Relaxed point defects in Hg2InAgTe4 (I-4)

Each is one defect in a periodic cell, named by the atoms that it adds and removes. Nearby atoms may have rearranged, and its site needn't be the most stable one. Unless it was free, the lattice is the bulk crystal's, which may come from another functional.

In in place of one Ag atom (Ag5Hg12In7Te24, charge +1, atomic moments summing to 0.6 μB), relaxed in r2SCAN+rVV10:
48
Lattice="3.2386 -9.7158 -6.4954 3.2386 9.7158 -6.4954 9.7158 -3.2386 6.4954" pbc="T T T"
Hg 6.38 -3.168 -9.638
Te 8.113 -1.519 -8.159
Te 4.839 1.577 -8.183
Te 4.803 -4.913 -8.136
In 6.436 -6.449 -6.469
Hg 9.594 -3.188 -6.452
In 6.418 -0.003 -6.51
In 12.95 -0.012 -6.5
Te 14.523 -4.837 -4.877
Te 11.372 -1.651 -4.858
Te 8.155 1.595 -4.872
Te 4.85 4.924 -4.867
Te 4.89 -8.128 -4.839
Te 8.065 -4.871 -4.824
Te 4.923 -1.681 -4.849
Hg 3.201 -0.064 -3.364
Ag 6.483 -9.681 -3.256
Hg 3.233 -6.476 -3.289
Ag 6.492 -3.27 -3.255
Ag 12.956 -3.247 -3.287
In 6.466 3.223 -3.268
Hg 9.712 -6.483 -3.186
Hg 9.797 -0.065 -3.136
Te 4.876 -4.819 -1.676
Te 11.369 -4.789 -1.662
Te 11.333 -11.314 -1.646
Te 8.076 -8.151 -1.637
Te 8.071 -1.691 -1.648
Te 1.62 -1.626 -1.642
Te 4.838 1.603 -1.603
Te 11.408 1.683 -1.649
Te 8.114 4.881 -1.623
Hg 6.539 -6.39 -0.05
Hg 12.949 -12.944 -0.006
Hg 12.909 -6.477 -0.009
In 3.288 -3.214 -0.046
In 9.727 -3.249 -0.003
Hg 12.915 -0.102 -0.036
Hg 6.559 -0.041 0.049
In 9.718 3.173 0.012
Te 11.281 -8.083 1.647
Te 8.183 -4.89 1.677
Te 4.795 -1.576 1.659
Te 11.262 -1.584 1.677
Te 8.137 1.606 1.693
Hg 6.517 -3.188 3.13
Ag 9.776 -6.468 3.262
Ag 9.676 -0.018 3.279

In in place of one Hg atom (Ag6Hg11In7Te24, charge +1), relaxed in r2SCAN+rVV10:
48
Lattice="3.2386 -9.7158 -6.4954 3.2386 9.7158 -6.4954 9.7158 -3.2386 6.4954" pbc="T T T"
Hg 6.474 -3.246 -9.729
In 6.474 3.233 -9.742
Te 4.823 -4.917 -8.158
Te 8.123 -1.587 -8.154
Te 4.838 1.596 -8.152
In 6.497 -6.428 -6.498
Hg 3.306 -3.188 -6.52
Hg 9.731 -3.238 -6.495
In 6.516 -0.008 -6.5
In 12.94 -0.036 -6.503
Hg 9.76 3.187 -6.462
In 6.441 6.497 -6.488
Te 4.885 -8.1 -4.843
Te 14.527 -4.857 -4.83
Te 8.075 -4.835 -4.829
Te 4.908 -1.602 -4.835
Te 11.368 -1.634 -4.83
Te 8.05 1.639 -4.835
Te 4.909 4.836 -4.828
Hg 9.744 -6.479 -3.251
Ag 6.459 -3.252 -3.274
Ag 12.954 -3.238 -3.261
Ag 6.482 -9.72 -3.247
Hg 3.228 0.022 -3.228
Hg 9.679 -0.022 -3.228
Ag 6.465 3.217 -3.232
Hg 9.697 6.46 -3.237
Te 11.351 -11.29 -1.672
Te 8.098 -8.149 -1.665
Te 4.862 -4.839 -1.653
Te 1.583 -1.652 -1.657
Te 8.045 -1.688 -1.651
Te 11.333 1.666 -1.68
Te 8.063 4.801 -1.654
Te 11.361 -4.811 -1.646
Te 4.862 1.66 -1.627
In 9.713 -3.235 -0.007
Hg 6.487 0.007 0.013
Hg 12.916 0.078 0.025
In 9.712 3.241 -0.007
Hg 12.891 6.455 -0.014
Te 11.326 -8.089 1.646
Te 8.142 -4.875 1.65
Te 4.813 -1.61 1.644
Te 11.308 -1.607 1.632
Te 8.15 1.599 1.65
Ag 9.723 -6.484 3.244
Ag 9.724 -0.018 3.22

Hg in place of one Ag atom (Ag15Hg33In16Te64, charge +1), relaxed in r2SCAN+rVV10:
128
Lattice="12.9544 12.9544 0 -12.9544 12.9544 0 0 12.9544 12.9909" pbc="T T T"
Hg -0.003 6.466 0.003
Hg 6.448 6.492 0.029
In 3.247 9.703 0.006
In 9.699 9.732 0.011
Hg 6.492 12.921 0.035
Hg 12.926 12.932 0
Hg -6.513 12.952 0.005
In -9.71 16.195 0.006
In -3.241 16.213 0.012
In 3.232 16.175 -0.001
In 9.71 16.193 0.001
Hg 6.48 19.401 0.007
Hg -0.078 19.454 0.046
Hg 0.068 12.879 0.077
Te -4.818 8.081 1.641
Te 1.659 8.078 1.649
Te -11.282 14.538 1.635
Te -4.816 14.555 1.635
Te 4.793 17.832 1.649
Te 1.66 21.037 1.643
Te -1.685 4.895 1.656
Te -8.143 11.342 1.663
Te -1.675 11.345 1.68
Te 4.799 11.358 1.665
Te 1.646 14.585 1.667
Te 8.141 14.563 1.66
Te -8.145 17.83 1.673
Te -1.663 17.814 1.683
Te -4.817 21.043 1.656
Te -1.678 24.317 1.669
Hg 0.009 3.234 3.173
Hg 6.485 9.725 3.248
Ag -3.256 12.964 3.245
Ag 3.231 12.972 3.238
Hg -6.453 16.189 3.249
Hg 6.47 16.192 3.239
Ag -3.238 19.441 3.244
Ag 3.246 19.448 3.242
Hg 0.011 22.675 3.243
Ag -3.245 6.501 3.258
Ag 3.238 6.49 3.253
Hg -6.459 9.707 3.251
Hg 0.012 9.695 3.264
Hg 0.011 16.197 3.325
Ag -3.232 25.93 3.266
Ag 3.244 25.902 3.252
Te -4.835 11.383 4.844
Te 1.643 11.392 4.834
Te -8.101 14.531 4.84
Te 4.839 14.537 4.839
Te -11.331 17.86 4.815
Te -4.831 17.871 4.838
Te 8.106 17.871 4.833
Te -8.103 21.015 4.837
Te -1.629 21.016 4.835
Te 4.854 21.013 4.846
Te 1.639 24.348 4.846
Te -4.838 24.353 4.838
Te -1.606 27.506 4.83
Te -1.629 8.046 4.864
Te -1.648 14.527 4.853
Te 1.658 17.884 4.854
Hg 9.641 16.109 6.426
Hg -9.686 16.248 6.432
Hg -3.237 9.713 6.494
Hg 3.254 9.723 6.469
In 6.459 12.947 6.49
In -6.469 12.956 6.504
In 0.002 12.953 6.497
Hg -3.258 16.193 6.495
Hg 3.231 16.17 6.494
In -12.927 19.429 6.499
In -6.466 19.446 6.491
In -0.005 19.442 6.502
In 6.475 19.432 6.512
Hg -3.278 22.638 6.465
Hg 3.207 22.635 6.479
In -0.016 25.908 6.492
Te -1.583 11.327 8.144
Te -8.037 17.79 8.137
Te -1.581 17.797 8.137
Te 4.889 17.798 8.143
Te -11.387 21.101 8.138
Te -1.578 24.249 8.115
Te -8.05 24.262 8.149
Te 4.884 24.269 8.12
Te 1.656 27.514 8.125
Te -1.655 30.774 8.112
Te -4.897 14.591 8.158
Te 1.564 14.6 8.153
Te -4.916 21.085 8.165
Te 1.575 21.065 8.167
Te 8.065 21.068 8.154
Te -4.938 27.558 8.163
Ag 0.008 9.745 9.741
Hg 3.244 12.948 9.719
Ag -6.463 16.193 9.744
Ag -0.001 16.21 9.744
Hg -3.231 19.433 9.729
Hg -9.677 19.475 9.664
Ag -0.014 22.666 9.736
Ag 6.478 22.685 9.713
Hg -3.278 25.845 9.655
Hg -0.024 29.119 9.742
Ag 6.459 16.219 9.761
Hg 3.259 19.427 9.768
Ag -6.477 22.68 9.779
Hg 3.326 25.865 9.831
Hg 9.732 25.909 9.765
Hg -3.264 32.411 9.825
Te -1.591 14.635 11.343
Te -4.865 17.778 11.335
Te 1.609 17.774 11.349
Te -8.075 21.084 11.346
Te -1.596 21.096 11.337
Te 4.898 21.114 11.332
Te 1.605 24.235 11.335
Te -11.343 24.263 11.342
Te 8.074 24.254 11.334
Te -8.083 27.576 11.333
Te -1.591 34.086 11.34
Te -4.87 24.265 11.359
Te -1.64 27.486 11.381
Te 4.913 27.588 11.365
Te -4.891 30.732 11.367
Te 1.622 30.795 11.354
In -9.717 22.672 12.982
In -3.23 22.666 12.988

Ag in place of one Hg atom (Ag17Hg31In16Te64, charge -1), relaxed in r2SCAN+rVV10:
128
Lattice="12.9544 12.9544 0 -12.9544 12.9544 0 0 12.9544 12.9909" pbc="T T T"
Hg -0.023 6.409 0.008
In 3.253 9.719 0.007
Hg -0.007 12.941 -0.001
In -9.714 16.165 0.039
In -3.241 16.19 0.007
Hg -6.481 19.421 0.005
Hg 0.007 19.473 0.014
In -3.22 22.702 0.029
Te -4.817 8.079 1.641
Te 1.655 8.075 1.63
Te -8.169 11.353 1.645
Te -11.302 14.497 1.588
Te -4.831 14.552 1.64
Te 1.658 14.568 1.648
Te 8.16 14.564 1.625
Te -4.815 21.042 1.637
Te -1.648 24.383 1.589
Te -1.673 4.852 1.672
Te -1.663 11.347 1.661
Te 4.823 11.366 1.655
Te -8.139 17.841 1.66
Te -1.666 17.844 1.65
Te 4.808 17.836 1.659
Te 1.667 21.06 1.666
Ag -3.236 6.47 3.243
Ag 3.232 6.472 3.248
Hg -6.49 9.713 3.219
Ag -9.728 12.973 3.239
Hg -12.874 16.131 3.173
Hg -6.485 16.185 3.246
Hg 6.493 16.167 3.221
Ag -3.242 19.443 3.243
Hg -6.462 22.657 3.249
Hg -0.088 22.706 3.158
Ag -3.224 25.895 3.224
Hg 0.015 9.691 3.26
Ag -3.244 12.952 3.25
Ag 3.243 12.957 3.255
Hg -0.009 16.191 3.258
Ag 3.237 19.438 3.251
Te -4.838 11.373 4.836
Te -8.11 14.531 4.848
Te 4.848 14.543 4.846
Te -11.325 17.858 4.828
Te -4.836 17.865 4.839
Te 1.642 17.862 4.848
Te 8.118 17.854 4.835
Te -8.114 21.018 4.845
Te -1.628 21.021 4.832
Te 4.845 21.02 4.847
Te 1.615 24.331 4.804
Te -4.83 24.35 4.833
Te -1.616 27.5 4.815
Te -1.635 8.052 4.852
Te 1.643 11.387 4.852
Te -1.634 14.529 4.855
Hg -3.224 9.718 6.514
In -6.458 12.956 6.493
In 0.01 12.955 6.518
Hg -3.253 16.18 6.505
Hg 3.21 16.153 6.512
In -12.942 19.424 6.498
In -6.474 19.432 6.49
In 0.003 19.445 6.49
In 6.487 19.429 6.49
Hg -3.254 22.649 6.478
Hg -9.714 22.658 6.517
Hg 3.206 22.678 6.473
In -6.477 25.898 6.492
In 0.004 25.908 6.471
Hg -3.232 29.112 6.48
Hg 3.226 29.143 6.482
Te -8.063 17.806 8.135
Te -1.573 17.803 8.134
Te 4.892 17.8 8.134
Te -1.58 24.276 8.126
Te 4.899 24.277 8.128
Te -4.912 27.551 8.148
Te 1.567 27.55 8.145
Te -1.589 30.756 8.138
Te -1.593 11.347 8.169
Te -4.902 14.592 8.165
Te 1.581 14.573 8.191
Te -11.391 21.08 8.16
Te -4.91 21.075 8.151
Te 1.581 21.072 8.159
Te 8.055 21.071 8.154
Te -8.065 24.291 8.154
Ag -6.48 16.198 9.736
Ag -0.019 16.184 9.748
Ag 6.463 16.191 9.741
Hg -9.714 19.434 9.745
Hg -3.244 19.408 9.737
Ag -6.486 22.677 9.74
Ag -0.004 22.669 9.739
Ag 6.481 22.675 9.738
Hg -3.247 25.888 9.728
Hg 3.252 25.908 9.731
Ag -0.004 29.154 9.738
Ag 0.008 9.734 9.752
Hg -3.193 13.021 9.819
Hg 3.232 19.404 9.765
Hg -9.769 25.805 9.83
Hg -3.224 32.388 9.765
Te -4.884 17.776 11.34
Te -8.078 21.109 11.335
Te -1.595 21.087 11.337
Te 4.882 21.104 11.334
Te 8.103 24.244 11.32
Te 1.614 24.253 11.339
Te -8.104 27.581 11.32
Te -1.608 27.577 11.334
Te 4.887 27.576 11.343
Te -4.877 30.724 11.34
Te 1.595 30.741 11.346
Te -1.602 34.078 11.348
Te -1.542 14.617 11.384
Te 1.609 17.745 11.356
Te -11.429 24.262 11.411
Te -4.882 24.258 11.351
In -3.211 16.185 12.948
Ag -0.011 12.959 12.986
In -9.746 22.682 12.955
In -3.232 22.664 12.98
Hg -6.54 25.91 12.977
Hg 6.521 25.88 12.975
In 3.241 29.152 12.983
Hg 6.461 32.376 12.981

One Ag vacancy (Ag15Hg32In16Te64, charge -1), relaxed in r2SCAN+rVV10:
127
Lattice="12.9544 12.9544 0 -12.9544 12.9544 0 0 12.9544 12.9909" pbc="T T T"
Hg -0.007 6.476 0.007
In -9.715 16.186 0.005
In 9.715 16.192 0.006
Hg 0 25.897 0.009
Te -4.823 8.082 1.64
Te 1.662 8.09 1.648
Te -8.151 11.351 1.647
Te -1.656 11.383 1.627
Te 1.656 14.548 1.628
Te -4.808 14.571 1.633
Te 8.135 14.553 1.65
Te -1.671 17.836 1.635
Te 4.8 17.826 1.646
Te 1.641 21.008 1.62
Te -1.661 4.872 1.665
Te 4.811 11.356 1.659
Te -11.303 14.566 1.658
Te -8.145 17.838 1.656
Te -4.818 21.038 1.651
Te -1.671 24.303 1.657
Hg -0.008 9.719 3.242
Ag -3.243 12.956 3.24
Ag 3.234 12.964 3.241
Hg -0.003 16.184 3.21
Ag -3.235 19.423 3.241
Ag 3.233 19.431 3.241
Ag 9.708 19.426 3.248
Hg 0.005 22.651 3.244
Hg 6.472 22.663 3.249
Hg -6.488 16.18 3.259
Hg 6.48 16.192 3.255
Ag -9.726 19.428 3.257
Hg -6.477 22.664 3.255
Ag -3.228 25.914 3.259
Ag 3.237 25.909 3.251
Hg -0.004 29.138 3.297
Te -4.845 11.387 4.845
Te 1.643 11.382 4.844
Te -1.634 14.539 4.84
Te -4.844 17.864 4.845
Te 1.633 17.854 4.836
Te -4.836 24.338 4.845
Te -1.636 8.051 4.852
Te 4.849 14.528 4.853
Te -8.145 14.55 4.877
Te 8.14 17.843 4.867
Te -11.309 17.86 4.866
Te -8.113 21.01 4.852
Te -1.642 21.011 4.852
Te 4.842 21.006 4.852
Te 1.632 24.346 4.855
Te -1.641 27.482 4.876
In -0.005 12.949 6.492
Hg -3.248 16.184 6.495
Hg 3.24 16.189 6.494
In -6.502 19.409 6.516
In 0.005 19.43 6.495
In 6.491 19.427 6.497
Hg -9.73 22.647 6.517
Hg -3.226 22.685 6.52
Hg 3.241 22.674 6.502
Hg 9.706 22.656 6.5
In -6.446 25.926 6.517
In 6.457 25.904 6.499
In 0.043 25.95 6.547
In -0.041 32.345 6.529
Hg 3.131 29.051 6.595
Hg -3.148 29.226 6.587
Te -1.579 11.314 8.147
Te -1.583 17.8 8.145
Te 4.903 17.798 8.148
Te -4.912 21.07 8.149
Te -8.05 24.281 8.141
Te -4.917 14.594 8.153
Te 1.571 14.591 8.151
Te -8.099 17.792 8.15
Te -11.383 21.043 8.157
Te 8.068 21.047 8.17
Te 1.566 21.08 8.155
Te -1.585 24.304 8.156
Te 4.868 24.303 8.171
Te -4.866 27.555 8.161
Te 1.355 27.698 8.311
Te -1.387 30.617 8.275
Hg 3.136 25.998 9.65
Hg -3.156 32.283 9.647
Ag -0.004 16.191 9.743
Hg 3.24 19.431 9.744
Ag 0.002 22.699 9.746
Ag 6.474 22.669 9.731
Hg 9.706 25.896 9.742
Ag -6.453 29.148 9.743
Ag 6.448 29.148 9.741
Ag -0.005 35.598 9.745
Hg -3.245 19.431 9.752
Ag -6.479 22.67 9.755
Hg -9.714 25.896 9.752
Hg 3.133 32.281 9.838
Hg -3.134 26.001 9.853
Te -1.437 27.787 11.182
Te 1.466 30.518 11.213
Te -1.604 14.617 11.338
Te -4.881 17.765 11.341
Te 1.602 17.774 11.344
Te -8.106 21.072 11.309
Te -1.597 21.108 11.335
Te 4.875 21.106 11.344
Te -11.356 24.24 11.342
Te 8.083 24.239 11.349
Te -4.846 24.276 11.317
Te 1.599 24.288 11.344
Te -8.071 27.581 11.335
Te 4.853 27.563 11.329
Te -4.846 30.733 11.339
Te -1.595 34.01 11.33
Hg -0.095 26.001 12.9
In -3.187 29.104 12.942
Hg 0.078 32.278 12.905
In -3.242 22.68 12.988
In 3.223 22.694 12.978
Hg -6.47 25.898 12.988
Hg 6.46 25.911 12.978
In 3.202 29.172 12.955
Hg -6.464 32.37 12.979
Hg 6.457 32.381 12.982
In -3.216 35.594 12.976
In 3.239 35.601 12.985
